Relaxed crystal structures

Y3AlN (Pm-3m), relaxed in r2SCAN+rVV10:
{"group": "Pm-3m", "cell": {"a": 4.757}, "sites": [["Y", "3c", 0, 0.5, 0.5], ["Al", "1a", 0, 0, 0], ["N", "1b", 0.5, 0.5, 0.5]]}

LaAl2Ge2 (P-3m1), relaxed in r2SCAN+rVV10:
{"group": "P-3m1", "cell": {"a": 4.272, "c": 7.05}, "sites": [["La", "1a", 0, 0, 0], ["Al", "2d", "1/3", "2/3", 0.3644], ["Ge", "2d", "1/3", "2/3", 0.7277]]}

Sc3AlN (Pm-3m), relaxed in r2SCAN+rVV10:
{"group": "Pm-3m", "cell": {"a": 4.395}, "sites": [["Sc", "3c", 0, 0.5, 0.5], ["Al", "1a", 0, 0, 0], ["N", "1b", 0.5, 0.5, 0.5]]}

CeAl2Ge2 (P-3m1), relaxed in r2SCAN+rVV10:
{"group": "P-3m1", "cell": {"a": 4.253, "c": 6.952}, "sites": [["Ce", "1a", 0, 0, 0], ["Al", "2d", "1/3", "2/3", 0.363], ["Ge", "2d", "1/3", "2/3", 0.7321]]}

Hf4In5Al (P4/m), relaxed in r2SCAN+rVV10:
{"group": "P4/m", "cell": {"a": 6.803, "c": 4.473}, "sites": [["Hf", "4j", 0.1255, 0.3048, 0], ["In", "1b", 0, 0, 0.5], ["In", "4k", 0.1927, 0.6008, 0.5], ["Al", "1c", 0.5, 0.5, 0]]}

Ti2Ga2Al (P4/m), relaxed in r2SCAN+rVV10:
{"group": "P4/m", "cell": {"a": 6.234, "c": 3.967}, "sites": [["Ti", "4j", 0.1963, 0.3775, 0], ["Ga", "4k", 0.105, 0.686, 0.5], ["Al", "1a", 0, 0, 0], ["Al", "1d", 0.5, 0.5, 0.5]]}

TiAl (P4/mmm), relaxed in r2SCAN+rVV10:
{"group": "P4/mmm", "cell": {"a": 2.805, "c": 4.065}, "sites": [["Ti", "1a", 0, 0, 0], ["Al", "1d", 0.5, 0.5, 0.5]]}

TiAl (P4/mmm), no spin, relaxed in r2SCAN+rVV10:
{"group": "P4/mmm", "cell": {"a": 2.807, "c": 4.054}, "sites": [["Ti", "1a", 0, 0, 0], ["Al", "1d", 0.5, 0.5, 0.5]]}

Hf4In5Al (Cmmm), relaxed in r2SCAN+rVV10:
{"group": "Cmmm", "cell": {"a": 4.386, "b": 21.938, "c": 4.423}, "sites": [["Al", "2a", 0, 0, 0], ["In", "2c", 0.5, 0, 0.5], ["Hf", "4j", 0, 0.0935, 0.5], ["Hf", "4i", 0, 0.4067, 0], ["In", "4i", 0, 0.1933, 0], ["In", "4j", 0, 0.3066, 0.5]]}

Hf4In5Al (C2/m), no spin, relaxed in r2SCAN+rVV10:
{"group": "C2/m", "cell": {"a": 6.121, "b": 6.234, "c": 11.311, "beta": 97.69}, "sites": [["Hf", "8j", 0.2043, 0.25, 0.8157], ["In", "2a", 0, 0, 0], ["In", "4i", 0.0948, 0, 0.3824], ["In", "4i", 0.4053, 0, 0.6177], ["Al", "2b", 0, 0.5, 0]]}

Hf4Cd4InAl (Cmmm), no spin, relaxed in r2SCAN+rVV10:
{"group": "Cmmm", "cell": {"a": 4.312, "b": 21.628, "c": 4.313}, "sites": [["Hf", "4i", 0, 0.4027, 0], ["Hf", "4j", 0, 0.0976, 0.5], ["Cd", "4i", 0, 0.2, 0], ["Cd", "4j", 0, 0.2998, 0.5], ["In", "2a", 0, 0, 0], ["Al", "2c", 0.5, 0, 0.5]]}
